Relaxed structures from a DFT study of these cases:
- tricarbonyl(trimethylenemethane)ruthenium adsorbed on a full inhibitor layer of methanesulfonic acid (bound by MeSO3H + NH2* → CH3SO3* + NH3; 3.4 per nm²) on amorphous Si3N4 with 4.3 NH2 and 4.3 NH per nm²
- the reaction [CH3O3S]* + Ru(tmm)(CO)3 → [CH3O3S]Ru(tmm)(CO)2* + CO (Ru(tmm)(CO)3 = tricarbonyl(trimethylenemethane)ruthenium) at a full inhibitor layer of methanesulfonic acid (bound by MeSO3H + NH2* → CH3SO3* + NH3; 3.4 per nm²) on amorphous Si3N4 with 4.3 NH2 and 4.3 NH per nm²
- the reaction N-H* + Ru(tmm)(CO)3 → N-Ru(CO)3(tmm·H)* (Ru(tmm)(CO)3 = tricarbonyl(trimethylenemethane)ruthenium) at a full inhibitor layer of methanesulfonic acid (bound by MeSO3H + NH2* → CH3SO3* + NH3; 3.4 per nm²) on amorphous Si3N4 with 4.3 NH2 and 4.3 NH per nm²
- the reaction Ru(tmm)(CO)3 → Ru(tmm)(CO)2* + CO (Ru(tmm)(CO)3 = tricarbonyl(trimethylenemethane)ruthenium) at a full inhibitor layer of methanesulfonic acid (bound by MeSO3H + NH2* → CH3SO3* + NH3; 3.4 per nm²) on amorphous Si3N4 with 4.3 NH2 and 4.3 NH per nm²
- tricarbonyl(trimethylenemethane)ruthenium adsorbed on a full inhibitor layer of methanesulfonic acid (bound by MeSO3H + NH2* → CH3SO3* + NH3; 3.4 per nm²), less one molecule per cell, on amorphous Si3N4 with 4.3 NH2 and 4.3 NH per nm²
- the reaction N-H* + Ru(tmm)(CO)3 → N-Ru(CO)3(tmm·H)* (Ru(tmm)(CO)3 = tricarbonyl(trimethylenemethane)ruthenium) at a full inhibitor layer of methanesulfonic acid (bound by MeSO3H + NH2* → CH3SO3* + NH3; 3.4 per nm²), less one molecule per cell, on amorphous Si3N4 with 4.3 NH2 and 4.3 NH per nm²
- the reaction [CH3O3S]* + Ru(tmm)(CO)3 → [CH3O3S]Ru(tmm)(CO)2* + CO (Ru(tmm)(CO)3 = tricarbonyl(trimethylenemethane)ruthenium) at a full inhibitor layer of methanesulfonic acid (bound by MeSO3H + NH2* → CH3SO3* + NH3; 3.4 per nm²), less one molecule per cell, on amorphous Si3N4 with 4.3 NH2 and 4.3 NH per nm²
- the reaction Ru(tmm)(CO)3 → Ru(tmm)(CO)2* + CO (Ru(tmm)(CO)3 = tricarbonyl(trimethylenemethane)ruthenium) at a full inhibitor layer of methanesulfonic acid (bound by MeSO3H + NH2* → CH3SO3* + NH3; 3.4 per nm²), less one molecule per cell, on amorphous Si3N4 with 4.3 NH2 and 4.3 NH per nm²

They can include metastable forms and reference structures, such as a clean host or a free molecule. Learned potentials proposed many of the starting structures, and made any amorphous part.

A slab (C10H37N43O12RuS3Si31), relaxed in r2SCAN+rVV10 with the first 39 atoms held:
137
Lattice="10.7284 0 0 0.5929 10.8538 0 0 0 27.5" pbc="T T F"
H 2.188 4.547 6
H 5.754 2.33 6.18
H 10.494 4.261 6.169
H 3.997 7.335 6.398
H 6.981 8.052 6.417
H 3.483 2.948 6.589
H 6.258 10.457 6.727
H 5.228 4.859 6.786
Si 1.007 4.577 6.898
H 1.956 8.568 7.009
H 10.335 1.802 7.178
N 3.734 6.919 7.282
Si 5.192 1.868 7.478
N 3.711 2.662 7.536
N 8.811 6.255 7.483
H 2.967 10.382 7.474
N 5.474 0.144 7.553
H 8.732 0.884 7.605
H 11.187 8.916 7.608
N 0.959 6.191 7.706
Si 7.428 7.49 7.714
N 8.138 0.096 7.828
Si 4.791 5.75 7.882
Si 2.231 7.385 7.867
N 10.335 8.554 8.019
N 1.193 3.546 8.275
Si 10.277 6.88 8.401
N 3.258 10.443 8.433
Si 10.619 2.415 8.501
N 6.178 6.616 8.522
Si 6.697 0.455 8.707
N 6.376 2.136 8.839
Si 2.889 3.427 8.774
Si 9.291 9.658 8.783
Si 8.696 4.95 8.914
N 7.897 8.588 8.904
N 9.094 3.269 8.985
N 3.942 4.813 9.137
N 2.371 7.853 9.543
Si 2.276 0.804 9.613
N 0.558 1.16 9.563
Si 3.477 9.264 9.639
N 9.793 5.972 9.785
Si 7.495 3.019 9.867
N 7.269 4.733 9.888
N 3.106 2.268 9.996
N 4.975 8.643 10.029
Si 6.634 8.915 10.024
Si 6.42 6.189 10.214
N 7.088 10.526 10.322
N 9.637 10.583 10.291
Si 3.934 5.086 10.832
N 3.437 10.574 10.808
Si 10.527 0.29 10.881
Si 1.968 7.068 11.107
N 7.023 7.584 11.08
N 5.006 6.287 11.239
N 2.319 5.341 11.327
Si 10.033 5.752 11.441
N 7.788 2.467 11.507
N 0.982 9.685 11.522
Si 8.413 10.362 11.47
Si 3.684 2.434 11.621
Si 4.698 7.943 11.63
N 4.649 3.797 11.657
N 10.543 4.115 11.766
N 0.389 7.051 11.753
N 3.031 8 12.13
N 4.758 1.264 12.245
N 10.495 1.357 12.282
Si 9.433 2.79 12.302
Si 1.433 4.212 12.315
N 8.972 8.858 12.252
Si 4.401 10.706 12.253
Si 10.643 8.599 12.364
N 2.2 2.677 12.534
N 8.687 5.993 12.473
Si 7.971 7.505 12.458
H 4.966 4.106 12.57
N 5.265 9.261 12.64
Si 6.488 1.763 12.7
Si 2.135 9.376 12.787
N 7.362 0.317 12.893
Si 1.288 1.364 13.192
H 8.681 5.363 13.278
N 2.946 10.826 13.309
H 5.299 9.077 13.64
H 7.726 10.495 13.607
N 0.827 8.898 13.803
N 9.082 3.306 13.883
O 7.224 7.762 13.948
O 1.404 4.696 13.961
H 6.28 3.609 14.143
H 4.008 2.612 14.206
N 6.429 2.609 14.159
H 8.187 2.95 14.235
H 0.932 8.209 14.528
H 9.826 3.204 14.558
O 0.875 1.741 14.786
O 6.354 5.615 14.762
O 10.511 6.317 14.83
H 4.19 4.196 15.003
S 1.098 5.765 15.038
C 3.835 3.17 15.113
O 2.209 6.67 15.13
S 6.503 7.005 15.101
H 2.764 3.191 15.285
H 4.243 0.54 15.37
O 5.332 7.767 15.423
C 7.74 0.496 15.731
H 0.755 9.982 15.719
O 8.939 10.381 15.666
H 2.516 10.178 15.958
H 8.615 6.704 16.071
Ru 6.645 1.979 16.226
C 4.608 1.059 16.251
S 0.746 1.316 16.295
C 4.442 2.472 16.271
C 1.527 10.434 16.335
C 7.685 7.171 16.393
H 0.268 4.066 16.455
C 1.034 4.832 16.524
C 7.946 3.357 16.585
H 7.826 8.233 16.582
O 10.139 1.668 16.691
H 2.005 4.399 16.741
O 1.822 1.906 17.035
O 8.587 4.212 16.987
H 4.525 0.496 17.174
H 5.025 4.323 17.153
C 5.025 3.246 17.282
H 0.759 5.555 17.291
H 7.276 6.669 17.268
H 1.427 10.164 17.385
C 6.876 1.332 17.975
H 5.077 2.897 18.305
O 7.048 0.901 19.022

A slab (C3H31N43O9S3Si31), relaxed in r2SCAN+rVV10 with the first 39 atoms held:
120
Lattice="10.7284 0 0 0.5929 10.8538 0 0 0 25" pbc="T T F"
H 2.188 4.547 6
H 5.754 2.33 6.18
H 10.494 4.261 6.169
H 3.997 7.335 6.398
H 6.981 8.052 6.418
H 3.483 2.948 6.589
H 6.258 10.457 6.727
H 5.228 4.859 6.786
Si 1.007 4.577 6.898
H 1.956 8.568 7.009
H 10.335 1.802 7.179
N 3.734 6.919 7.282
Si 5.192 1.868 7.478
N 3.711 2.662 7.536
N 8.811 6.255 7.483
H 2.967 10.382 7.474
N 5.474 0.144 7.553
H 8.732 0.884 7.606
H 11.187 8.916 7.608
N 0.959 6.191 7.706
Si 7.428 7.49 7.714
N 8.138 0.096 7.828
Si 4.791 5.75 7.882
Si 2.231 7.385 7.867
N 10.335 8.554 8.019
N 1.193 3.546 8.275
Si 10.277 6.88 8.401
N 3.258 10.443 8.433
Si 10.619 2.415 8.501
N 6.178 6.616 8.522
Si 6.697 0.455 8.707
N 6.376 2.136 8.839
Si 2.889 3.427 8.774
Si 9.291 9.658 8.783
Si 8.696 4.95 8.914
N 7.897 8.588 8.904
N 9.094 3.269 8.985
N 3.942 4.813 9.137
N 2.371 7.853 9.543
Si 2.26 0.796 9.613
N 0.538 1.137 9.556
Si 3.487 9.261 9.638
Si 7.498 3.029 9.844
N 9.804 5.954 9.785
N 7.276 4.741 9.894
N 3.069 2.265 10.002
N 4.982 8.638 10.032
Si 6.64 8.92 10.04
Si 6.419 6.197 10.211
N 7.101 10.533 10.344
N 9.638 10.518 10.319
Si 3.933 5.093 10.829
N 3.421 10.566 10.809
Si 10.52 0.264 10.886
Si 1.965 7.072 11.099
N 7.052 7.582 11.084
N 5.012 6.291 11.232
N 2.303 5.342 11.288
Si 10.043 5.754 11.448
N 7.8 2.466 11.463
Si 8.417 10.35 11.522
Si 3.676 2.447 11.616
N 4.653 3.788 11.592
Si 4.699 7.937 11.645
N 0.962 9.69 11.609
N 11.106 7.067 11.728
N 10.53 4.119 11.831
N 3.031 7.997 12.131
N 4.743 1.265 12.244
N 10.497 1.362 12.258
Si 9.429 2.768 12.295
Si 1.451 4.233 12.328
Si 4.385 10.703 12.256
Si 10.643 8.577 12.425
N 8.957 8.865 12.385
H 5.051 4.035 12.497
N 8.754 6.034 12.536
Si 7.943 7.505 12.502
Si 6.461 1.782 12.57
N 2.229 2.704 12.589
N 5.272 9.273 12.611
Si 2.138 9.351 12.833
N 7.391 0.396 12.902
Si 1.283 1.373 13.177
H 8.513 5.303 13.196
N 2.932 10.827 13.313
H 5.552 9.203 13.584
N 6.198 2.883 13.835
H 7.88 10.719 13.759
N 9.037 3.221 13.914
O 1.34 4.916 13.895
O 7.04 7.442 13.923
N 0.876 8.767 13.868
O 3.741 5.425 14.095
H 6.94 3.454 14.21
H 9.805 3.681 14.388
H 8.712 2.465 14.51
H 5.411 2.775 14.452
H 1.05 8.002 14.512
O 0.888 1.799 14.752
S 2.515 5.385 14.839
H 9.381 8.786 15.126
O 6.71 9.465 15.232
S 7.13 8.091 15.357
O 9.58 0.599 15.473
H 2.903 3.176 15.504
O 2.053 6.568 15.508
H 9.23 7.053 15.614
C 8.849 8.066 15.747
H 1.75 9.986 15.814
S 10.792 1.193 15.955
C 2.615 4.089 16.022
O 6.424 7.225 16.241
H 1.653 3.96 16.512
C 1.723 10.782 16.555
H 2.118 0.348 16.73
H 3.382 4.398 16.731
H 8.916 8.358 16.794
O 10.711 2.253 16.916
H 1.283 10.43 17.487

A slab (C10H37N43O12RuS3Si31), relaxed in r2SCAN+rVV10 with the first 39 atoms held:
137
Lattice="10.7284 0 0 0.5929 10.8538 0 0 0 27.5" pbc="T T F"
H 2.188 4.547 6
H 5.754 2.33 6.18
H 10.494 4.261 6.169
H 3.997 7.335 6.398
H 6.981 8.052 6.417
H 3.483 2.948 6.589
H 6.258 10.457 6.727
H 5.228 4.859 6.786
Si 1.007 4.577 6.898
H 1.956 8.568 7.009
H 10.335 1.802 7.178
N 3.734 6.919 7.282
Si 5.192 1.868 7.478
N 3.711 2.662 7.536
N 8.811 6.255 7.483
H 2.967 10.382 7.474
N 5.474 0.144 7.553
H 8.732 0.884 7.605
H 11.187 8.916 7.608
N 0.959 6.191 7.706
Si 7.428 7.49 7.714
N 8.138 0.096 7.828
Si 4.791 5.75 7.882
Si 2.231 7.385 7.867
N 10.335 8.554 8.019
N 1.193 3.546 8.275
Si 10.277 6.88 8.401
N 3.258 10.443 8.433
Si 10.619 2.415 8.501
N 6.178 6.616 8.522
Si 6.697 0.455 8.707
N 6.376 2.136 8.839
Si 2.889 3.427 8.774
Si 9.291 9.658 8.783
Si 8.696 4.95 8.914
N 7.897 8.588 8.904
N 9.094 3.269 8.985
N 3.942 4.813 9.137
N 2.371 7.853 9.543
Si 2.261 0.796 9.611
N 0.538 1.136 9.555
Si 3.487 9.26 9.636
Si 7.499 3.029 9.841
N 9.802 5.956 9.788
N 7.275 4.741 9.893
N 3.071 2.264 10
N 4.983 8.639 10.029
Si 6.642 8.918 10.043
Si 6.422 6.198 10.214
N 7.101 10.532 10.343
N 9.637 10.524 10.316
Si 3.933 5.094 10.829
N 3.42 10.566 10.807
Si 10.522 0.262 10.884
Si 1.961 7.071 11.097
N 7.056 7.583 11.089
N 5.012 6.293 11.23
N 2.299 5.341 11.282
N 7.802 2.462 11.458
Si 10.034 5.756 11.453
Si 8.416 10.355 11.52
Si 3.678 2.447 11.613
N 4.647 3.792 11.598
Si 4.694 7.937 11.641
N 0.961 9.687 11.605
N 11.103 7.065 11.734
N 10.525 4.12 11.834
N 3.027 7.998 12.125
N 4.745 1.263 12.236
Si 4.387 10.702 12.249
N 10.5 1.358 12.257
Si 9.429 2.764 12.293
Si 1.448 4.234 12.322
Si 10.642 8.578 12.426
N 8.959 8.873 12.38
H 5.051 4.02 12.509
N 8.743 6.038 12.539
Si 7.942 7.516 12.514
Si 6.459 1.788 12.561
N 2.226 2.703 12.581
N 5.269 9.271 12.604
Si 2.139 9.351 12.828
N 7.388 0.401 12.904
Si 1.288 1.372 13.165
H 8.535 5.325 13.229
N 2.933 10.827 13.308
H 5.519 9.203 13.587
H 7.826 10.711 13.745
N 6.189 2.917 13.807
N 9.039 3.195 13.909
O 1.352 4.905 13.892
N 0.876 8.776 13.869
O 7.078 7.486 13.958
O 3.715 5.593 14.06
H 6.979 3.44 14.158
H 9.772 3.688 14.403
H 8.701 2.454 14.514
H 1.036 8.017 14.525
H 5.571 2.643 14.557
O 0.904 1.799 14.758
S 2.52 5.407 14.829
H 9.247 9.143 15.052
O 6.504 9.511 15.189
H 3.108 3.205 15.344
S 7.099 8.208 15.363
O 9.639 0.604 15.588
O 1.976 6.509 15.574
H 9.3 7.47 15.738
C 8.798 8.437 15.747
H 1.877 9.977 15.777
C 2.767 4.058 15.928
H 10.21 5.198 15.929
H 8.365 5.302 15.942
S 0.168 1.162 15.979
O 6.502 7.297 16.285
H 1.838 3.826 16.444
C 9.282 5.124 16.492
C 1.852 10.759 16.533
H 3.536 4.383 16.629
H 2.244 0.335 16.699
O 6.691 2.082 16.787
H 8.808 8.851 16.756
O 0.172 2.213 16.981
C 7.692 2.506 17.18
H 1.433 10.383 17.465
C 3.74 7.897 17.709
Ru 9.178 3.385 17.905
C 9.313 5.444 17.885
H 0.721 5.148 18.076
H 7.152 5.291 18.063
O 3.934 6.849 18.075
C 8.089 5.113 18.576
C 10.497 5.098 18.592
C 9.147 2.429 19.53
H 8.061 5.23 19.653
H 10.526 5.228 19.666
O 9.073 1.929 20.563

A slab (C9H37N43O11RuS3Si31), relaxed in r2SCAN+rVV10 with the first 39 atoms held:
135
Lattice="10.7284 0 0 0.5929 10.8538 0 0 0 27.5" pbc="T T F"
H 2.188 4.547 6
H 5.754 2.33 6.18
H 10.494 4.261 6.169
H 3.997 7.335 6.398
H 6.981 8.052 6.417
H 3.483 2.948 6.589
H 6.258 10.457 6.727
H 5.228 4.859 6.786
Si 1.007 4.577 6.898
H 1.956 8.568 7.009
H 10.335 1.802 7.178
N 3.734 6.919 7.282
Si 5.192 1.868 7.478
N 3.711 2.662 7.536
N 8.811 6.255 7.483
H 2.967 10.382 7.474
N 5.474 0.144 7.553
H 8.732 0.884 7.605
H 11.187 8.916 7.608
N 0.959 6.191 7.706
Si 7.428 7.49 7.714
N 8.138 0.096 7.828
Si 4.791 5.75 7.882
Si 2.231 7.385 7.867
N 10.335 8.554 8.019
N 1.193 3.546 8.275
Si 10.277 6.88 8.401
N 3.258 10.443 8.433
Si 10.619 2.415 8.501
N 6.178 6.616 8.522
Si 6.697 0.455 8.707
N 6.376 2.136 8.839
Si 2.889 3.427 8.774
Si 9.291 9.658 8.783
Si 8.696 4.95 8.914
N 7.897 8.588 8.904
N 9.094 3.269 8.985
N 3.942 4.813 9.137
N 2.371 7.853 9.543
Si 2.26 0.795 9.611
N 0.538 1.137 9.555
Si 3.487 9.26 9.636
Si 7.499 3.029 9.842
N 9.802 5.955 9.788
N 7.276 4.741 9.893
N 3.07 2.264 10
N 4.983 8.639 10.029
Si 6.641 8.918 10.042
Si 6.422 6.199 10.214
N 7.1 10.532 10.343
N 9.637 10.524 10.317
Si 3.933 5.094 10.829
N 3.419 10.566 10.807
Si 10.521 0.262 10.884
Si 1.961 7.071 11.097
N 7.056 7.583 11.089
N 5.012 6.293 11.23
N 2.299 5.342 11.281
N 7.801 2.462 11.459
Si 10.034 5.757 11.453
Si 8.415 10.354 11.52
Si 3.677 2.448 11.613
N 4.648 3.792 11.597
Si 4.694 7.937 11.641
N 0.959 9.688 11.607
N 11.103 7.066 11.734
N 10.525 4.122 11.84
N 3.027 7.998 12.125
N 4.744 1.263 12.236
Si 4.387 10.701 12.249
N 10.5 1.359 12.258
Si 9.429 2.765 12.294
Si 1.45 4.237 12.325
Si 10.642 8.577 12.427
N 8.958 8.873 12.381
H 5.05 4.022 12.508
N 8.743 6.039 12.54
Si 7.94 7.516 12.515
Si 6.458 1.788 12.561
N 2.227 2.704 12.582
N 5.269 9.271 12.604
Si 2.139 9.35 12.827
N 7.386 0.4 12.904
Si 1.288 1.372 13.163
H 8.534 5.325 13.229
N 2.932 10.827 13.309
H 5.514 9.2 13.589
H 7.823 10.71 13.744
N 6.188 2.914 13.809
N 9.037 3.192 13.911
O 1.363 4.913 13.892
N 0.877 8.774 13.869
O 3.734 5.579 14.037
O 7.073 7.484 13.955
H 6.976 3.436 14.167
H 9.767 3.688 14.407
H 8.701 2.449 14.513
H 1.04 8.012 14.522
H 5.557 2.647 14.551
O 0.905 1.801 14.756
S 2.545 5.407 14.82
H 9.217 9.164 15.053
O 6.469 9.487 15.205
H 3.112 3.197 15.319
S 7.085 8.191 15.369
O 9.638 0.619 15.6
O 2.021 6.513 15.571
H 9.301 7.489 15.728
C 8.783 8.447 15.746
H 1.842 9.965 15.77
C 2.791 4.051 15.912
H 10.24 5.206 15.904
H 8.395 5.315 15.942
S 0.174 1.167 15.98
O 6.508 7.263 16.284
H 1.867 3.829 16.441
C 9.32 5.142 16.48
C 1.851 10.751 16.521
H 3.575 4.363 16.601
H 2.253 0.315 16.657
O 6.718 2.134 16.824
H 8.792 8.854 16.757
O 0.196 2.212 16.988
C 7.726 2.55 17.207
H 1.447 10.392 17.467
Ru 9.226 3.419 17.914
C 9.372 5.477 17.869
H 0.78 5.178 18.033
H 7.213 5.334 18.08
C 10.564 5.133 18.563
C 8.157 5.16 18.581
C 9.203 2.489 19.554
H 10.609 5.276 19.635
H 8.145 5.29 19.657
O 9.138 2 20.593
